Relaxed structures: Pnma Sr3GeO(010) on P43212 Y2Ge2O7(001)

1 cell of Sr3GeO(010) on 1 of Y2Ge2O7(001), with [001] along [100]; the film is strained by −4.5% and −4.6% in the plane and +2.9% along its normal. The learned potential PET-MAD placed the film on the substrate, for up to three pairs of terminations. DFT then relaxed up to 6 Å on each side of the interface, with the rest of the substrate held and the rest of the film rigid, and the same atoms of each slab alone.

The interface (22 Ge, 52 O, 30 Sr and 12 Y atoms), relaxed in r2SCAN+rVV10:
116
Lattice="6.7994 0 0 0 6.7994 0 0 0 60.48" pbc="T T F"
O 4.925 4.329 7.365
O 3.517 1.601 7.804
Y 4.157 6.213 8.069
Ge 3.965 3.221 8.337
O 2.838 4.617 8.855
O 4.879 2.674 9.814
O 4.721 6.166 10.146
O 0.413 4.547 10.831
O 0.568 0.327 10.921
Y 2.503 5.666 11.035
Ge 6.141 5.892 11.141
Ge 4.099 2.351 11.366
Y 0.832 2.493 11.41
O 2.88 3.585 11.521
O 2.958 1.055 11.81
O 5.568 2.26 12.296
O 5.393 5.604 12.728
O 2.385 5.554 13.319
O 1.097 2.971 13.645
Y 2.398 0.845 14.183
Ge 2.36 4.078 14.244
O 0.214 0.526 14.328
O 3.614 2.873 14.297
Y 5.798 2.554 14.441
Ge 5.76 6.121 14.38
O 4.497 0.428 14.979
O 5.827 4.652 15.308
O 2.056 4.743 15.859
O 2.148 0.973 16.41
O 6.371 2.303 16.74
Ge 0.678 1.04 17.339
Y 4.245 1.001 17.278
O 3.926 3.186 17.422
O 6.273 6.585 17.391
Ge 2.722 4.439 17.475
Y 5.954 4.401 17.536
O 3.828 5.702 18.074
O 1.252 4.372 18.403
O 1.344 1.344 18.954
O 4.372 1.252 19.505
O 5.702 3.828 19.834
Ge 4.439 2.722 20.433
Y 4.401 5.954 20.372
O 3.186 3.926 20.486
O 6.585 6.273 20.517
Ge 1.04 0.678 20.57
Y 1.001 4.245 20.631
O 2.293 6.357 21.167
O 1.02 2.142 21.529
O 4.846 2.167 22.077
O 4.6 5.744 22.619
O 0.446 4.458 22.924
Ge 6.11 5.721 23.442
O 0.469 0.218 23.461
Y 2.482 5.811 23.465
Y 0.823 2.344 23.73
Ge 4.106 2.382 23.676
O 2.872 3.623 23.843
O 3.027 1.058 24.154
O 5.471 2.429 24.794
O 5.741 5.551 25.179
O 2.079 5.635 25.704
Ge 0.43 5.687 26.31
Sr 4.18 0.609 26.477
Sr 4.122 4.181 26.839
O 6.752 0.354 27.125
O 6.787 4.331 27.324
O 2.931 2.301 27.454
Y 0.816 2.307 27.7
Sr 0.227 5.652 29.601
Ge 3.634 5.647 29.803
Sr 3.541 2.142 29.886
Ge 0.216 2.228 30.359
Sr 5.097 4.092 32.226
Sr 5.425 0.631 32.399
O 3.591 2.201 32.514
Sr 2.025 0.316 32.602
O 0.151 5.59 32.55
Sr 1.696 3.736 32.741
Ge 0.217 2.089 35.084
Sr 3.917 2.23 35.082
Ge 3.528 5.489 35.083
Sr 6.625 5.657 35.081
Sr 2.086 0.303 37.377
Sr 1.648 3.703 37.361
O 3.565 2.222 37.674
O 0.166 5.622 37.674
Sr 5.489 0.748 37.982
Sr 5.037 4.149 37.964
Sr 3.218 2.214 40.262
Ge 0.118 2.356 40.265
Sr 0.507 5.585 40.263
Ge 3.601 5.755 40.264
Sr 5.486 0.744 42.545
Sr 5.039 4.145 42.559
O 3.567 2.222 42.855
O 0.164 5.62 42.856
Sr 2.088 0.301 43.149
Sr 1.646 3.699 43.163
Ge 0.217 2.089 45.447
Sr 3.917 2.23 45.445
Ge 3.528 5.489 45.446
Sr 6.625 5.657 45.443
Sr 2.133 0.284 47.716
Sr 1.618 3.66 47.718
O 3.543 2.23 47.962
O 0.206 5.634 48.071
Sr 5.466 0.767 48.407
Sr 5.021 4.139 48.38
Ge 6.721 2.479 50.614
Sr 0.695 5.587 50.595
Ge 3.738 5.836 50.584
Sr 2.924 2.205 50.9
Sr 5.386 0.768 52.783
Sr 4.92 4.155 52.917
O 3.861 2.292 53.056

The strained slab of Pnma Sr3GeO(010) alone (10 Ge, 10 O and 30 Sr atoms), relaxed in r2SCAN+rVV10:
50
Lattice="6.7994 0 0 0 6.7994 0 0 0 40.32" pbc="T T F"
Sr 3.587 4.95 7.216
Sr 6.281 2.104 7.27
O 4.176 2.814 7.411
Sr 3.394 2.136 9.545
Sr 0.298 5.573 9.827
Ge 3.53 5.632 10.221
Ge 0.207 2.211 10.252
Sr 5.316 0.574 12.319
Sr 5.16 3.953 12.318
O 0.135 5.587 12.546
Sr 1.944 0.418 12.702
O 3.584 2.189 12.686
Sr 1.776 3.794 12.724
Ge 0.207 2.09 15.137
Sr 3.906 2.231 15.135
Ge 3.517 5.49 15.136
Sr 6.615 5.657 15.134
Sr 2.075 0.304 17.43
Sr 1.638 3.704 17.414
O 3.555 2.223 17.727
O 0.156 5.622 17.727
Sr 5.478 0.749 18.035
Sr 5.027 4.15 18.017
Sr 3.208 2.215 20.315
Ge 0.108 2.356 20.318
Sr 0.496 5.586 20.317
Ge 3.591 5.755 20.317
Sr 5.476 0.745 22.598
Sr 5.029 4.146 22.612
O 3.557 2.223 22.908
O 0.154 5.621 22.909
Sr 2.078 0.302 23.202
Sr 1.635 3.699 23.216
Ge 0.207 2.09 25.5
Sr 3.906 2.231 25.498
Ge 3.517 5.49 25.499
Sr 6.615 5.657 25.496
Sr 2.123 0.284 27.769
Sr 1.607 3.66 27.771
O 3.532 2.231 28.015
O 0.196 5.634 28.124
Sr 5.011 4.139 28.433
Sr 5.456 0.767 28.46
Sr 0.685 5.588 30.648
Ge 3.727 5.837 30.637
Ge 6.71 2.48 30.667
Sr 2.914 2.206 30.953
Sr 5.375 0.768 32.836
Sr 4.909 4.156 32.97
O 3.85 2.293 33.109
